Relaxed structures: SrYCuSe3

The amount of Pd in SrYCuSe3 was varied, by putting it in place of one Cu atom in cells of 36 and 24 atoms. In each cell the atoms and the lattice relaxed.

SrYCuSe3 (Cmcm), relaxed in r2SCAN+D3(BJ):
{"group": "Cmcm", "cell": {"a": 4.063, "b": 13.427, "c": 10.539}, "sites": [["Cu", "4c", 0, 0.4709, 0.25], ["Se", "4c", 0, 0.0778, 0.25], ["Se", "8f", 0, 0.3601, 0.0667], ["Sr", "4c", 0, 0.2493, 0.75], ["Y", "4a", 0, 0, 0]]}

Pd substituting for Cu in SrYCuSe3 (Cmcm), 16.7% Pd, relaxed in r2SCAN:
{"group": "Amm2", "cell": {"a": 10.593, "b": 12.238, "c": 13.636}, "sites": [["Cu", "2b", 0.5, 0, 0.8053], ["Cu", "4d", 0, 0.1649, 0.3598], ["Cu", "4e", 0.5, 0.1674, 0.3071], ["Pd", "2a", 0, 0, 0.8602], ["Se", "2a", 0, 0, 0.2544], ["Se", "2b", 0.5, 0, 0.4119], ["Se", "4c", 0.1916, 0, 0.9778], ["Se", "4c", 0.318, 0, 0.6945], ["Se", "4d", 0, 0.1741, 0.7509], ["Se", "4e", 0.5, 0.1663, 0.9109], ["Se", "8f", 0.1814, 0.1665, 0.4708], ["Se", "8f", 0.3189, 0.1674, 0.1967], ["Sr", "2a", 0, 0, 0.5859], ["Sr", "2b", 0.5, 0, 0.084], ["Sr", "4d", 0, 0.1641, 0.0772], ["Sr", "4e", 0.5, 0.1672, 0.5851], ["Y", "4c", 0.2502, 0, 0.3331], ["Y", "8f", 0.2466, 0.1643, 0.8339]]}

Pd substituting for Cu in SrYCuSe3 (Cmcm), 16.7% Pd, relaxed in PBEsol:
{"group": "Amm2", "cell": {"a": 10.439, "b": 12.067, "c": 13.43}, "sites": [["Cu", "2b", 0.5, 0, 0.8046], ["Cu", "4d", 0, 0.1648, 0.3605], ["Cu", "4e", 0.5, 0.1669, 0.3065], ["Pd", "2a", 0, 0, 0.8612], ["Se", "2a", 0, 0, 0.2539], ["Se", "2b", 0.5, 0, 0.4122], ["Se", "4c", 0.1927, 0, 0.9798], ["Se", "4c", 0.3171, 0, 0.692], ["Se", "4d", 0, 0.1735, 0.7509], ["Se", "4e", 0.5, 0.1662, 0.911], ["Se", "8f", 0.1825, 0.1665, 0.473], ["Se", "8f", 0.3177, 0.1674, 0.1945], ["Sr", "2a", 0, 0, 0.5861], ["Sr", "2b", 0.5, 0, 0.0842], ["Sr", "4d", 0, 0.1641, 0.0772], ["Sr", "4e", 0.5, 0.1672, 0.585], ["Y", "4c", 0.2501, 0, 0.3331], ["Y", "8f", 0.2465, 0.164, 0.834]]}

Pd substituting for Cu in SrYCuSe3 (Cmcm), 16.7% Pd, relaxed in r2SCAN+D3(BJ):
{"group": "Amm2", "cell": {"a": 10.51, "b": 12.163, "c": 13.51}, "sites": [["Cu", "2b", 0.5, 0, 0.8043], ["Cu", "4d", 0, 0.1649, 0.3608], ["Cu", "4e", 0.5, 0.1673, 0.3061], ["Pd", "2a", 0, 0, 0.8609], ["Se", "2a", 0, 0, 0.2545], ["Se", "2b", 0.5, 0, 0.4118], ["Se", "4c", 0.1928, 0, 0.9793], ["Se", "4c", 0.3169, 0, 0.6929], ["Se", "4d", 0, 0.1742, 0.7509], ["Se", "4e", 0.5, 0.1663, 0.9107], ["Se", "8f", 0.1825, 0.1665, 0.4724], ["Se", "8f", 0.3178, 0.1674, 0.1952], ["Sr", "2a", 0, 0, 0.5863], ["Sr", "2b", 0.5, 0, 0.0837], ["Sr", "4d", 0, 0.164, 0.0777], ["Sr", "4e", 0.5, 0.1672, 0.5845], ["Y", "4c", 0.2502, 0, 0.3331], ["Y", "8f", 0.2467, 0.1642, 0.834]]}

Pd substituting for Cu in SrYCuSe3 (Cmcm), 16.7% Pd, relaxed in HSE06:
{"group": "Amm2", "cell": {"a": 10.59, "b": 12.231, "c": 13.649}, "sites": [["Cu", "2b", 0.5, 0, 0.8059], ["Cu", "4d", 0, 0.1657, 0.3592], ["Cu", "4e", 0.5, 0.1669, 0.3072], ["Pd", "2a", 0, 0, 0.8602], ["Se", "2a", 0, 0, 0.2538], ["Se", "2b", 0.5, 0, 0.4132], ["Se", "4c", 0.1922, 0, 0.9774], ["Se", "4c", 0.3168, 0, 0.6945], ["Se", "4d", 0, 0.1718, 0.7507], ["Se", "4e", 0.5, 0.1665, 0.9119], ["Se", "8f", 0.1828, 0.1668, 0.4706], ["Se", "8f", 0.3171, 0.1674, 0.1967], ["Sr", "2a", 0, 0, 0.5836], ["Sr", "2b", 0.5, 0, 0.0846], ["Sr", "4d", 0, 0.1645, 0.0769], ["Sr", "4e", 0.5, 0.1673, 0.5859], ["Y", "4c", 0.2507, 0, 0.3331], ["Y", "8f", 0.2471, 0.164, 0.834]]}

Pd substituting for Cu in SrYCuSe3 (Cmcm), 25% Pd, relaxed in r2SCAN:
24
Lattice="-2.0344 6.8353 0 8.1366 -0.0003 0 -4.0683 0.0001 -10.598" pbc="T T T"
Y -4.039 0.009 -10.571
Y -0.028 0.008 -10.579
Se -2.038 1.975 -9.981
Se 2.039 1.873 -9.868
Cu 2.041 0.346 -7.949
Pd -2.039 0.359 -7.949
Sr -0.017 3.305 -7.949
Sr -4.054 3.407 -7.949
Se -1.964 5.729 -7.949
Se 1.962 5.712 -7.949
Se 2.039 1.873 -6.029
Se -2.038 1.975 -5.916
Y -0.028 0.008 -5.318
Y 4.098 0.009 -5.326
Se 4.062 4.946 -4.573
Se 0.006 4.977 -4.573
Sr -2.034 3.436 -2.684
Cu 4.067 6.465 -2.652
Se 0 1.059 -2.65
Se 4.068 1.059 -2.649
Sr 2.035 3.436 -2.615
Cu -0.002 6.466 -2.647
Se -0.007 4.946 -0.726
Se 4.074 4.976 -0.726

Pd substituting for Cu in SrYCuSe3 (Cmcm), 25% Pd, relaxed in PBEsol:
24
Lattice="-2.0062 6.7302 0 8.0229 -0.0006 0 -4.0115 0.0003 -10.4474" pbc="T T T"
Y -3.981 0.009 -10.419
Y -0.032 0.008 -10.425
Se -2.012 1.972 -9.85
Se 2.01 1.875 -9.743
Pd -2.003 0.381 -7.836
Cu 2.018 0.361 -7.836
Sr -0.016 3.258 -7.836
Sr -3.997 3.358 -7.836
Se -1.94 5.64 -7.836
Se 1.942 5.623 -7.836
Se 2.01 1.875 -5.928
Se -2.012 1.972 -5.821
Y 4.042 0.008 -5.253
Y -0.032 0.008 -5.246
Se 4.006 4.833 -4.521
Se 0.003 4.869 -4.523
Se -0.001 1.041 -2.612
Se 4.01 1.041 -2.612
Sr -2.006 3.381 -2.633
Sr 2.005 3.381 -2.591
Cu -0.002 6.351 -2.607
Cu 4.009 6.351 -2.617
Se -0.006 4.833 -0.702
Se 4.015 4.869 -0.701

Pd substituting for Cu in SrYCuSe3 (Cmcm), 25% Pd, relaxed in r2SCAN+D3(BJ):
24
Lattice="-2.0227 6.7707 0 8.09 -0.0003 0 -4.045 0.0001 -10.5201" pbc="T T T"
Y -4.016 0.009 -10.493
Y -0.029 0.008 -10.501
Se -2.027 1.977 -9.921
Se 2.027 1.877 -9.809
Pd -2.026 0.371 -7.89
Cu 2.032 0.36 -7.89
Sr -0.017 3.281 -7.89
Sr -4.031 3.383 -7.89
Se -1.951 5.676 -7.89
Se 1.95 5.658 -7.89
Se 2.027 1.877 -5.971
Se -2.027 1.977 -5.859
Y -0.029 0.008 -5.28
Y 4.075 0.009 -5.287
Se 0.006 4.908 -4.551
Se 4.039 4.877 -4.551
Sr -2.022 3.396 -2.657
Se -0.001 1.046 -2.63
Se 4.044 1.046 -2.63
Sr 2.023 3.396 -2.603
Cu -0.002 6.389 -2.628
Cu 4.044 6.389 -2.632
Se -0.006 4.877 -0.709
Se 4.051 4.908 -0.709

Pd substituting for Cu in SrYCuSe3 (Cmcm), 25% Pd, relaxed in HSE06:
24
Lattice="-2.0363 6.8403 0 8.1445 -0.0002 0 -4.0723 0.0001 -10.5839" pbc="T T T"
Y -4.046 0.008 -10.56
Y -0.026 0.008 -10.567
Se -2.041 1.963 -9.961
Se 2.04 1.871 -9.868
Pd -2.039 0.348 -7.938
Cu 2.043 0.339 -7.938
Sr -0.015 3.3 -7.938
Sr -4.06 3.39 -7.938
Se -1.98 5.719 -7.938
Se 1.978 5.704 -7.938
Se 2.04 1.871 -6.008
Se -2.041 1.963 -5.914
Y -0.026 0.008 -5.309
Y 4.098 0.007 -5.316
Se 0.004 4.98 -4.583
Se 4.068 4.953 -4.578
Sr -2.035 3.452 -2.673
Se 0 1.084 -2.646
Se 4.072 1.084 -2.646
Sr 2.037 3.452 -2.619
Cu -0.001 6.483 -2.646
Cu 4.072 6.483 -2.646
Se -0.004 4.953 -0.714
Se 4.077 4.98 -0.709
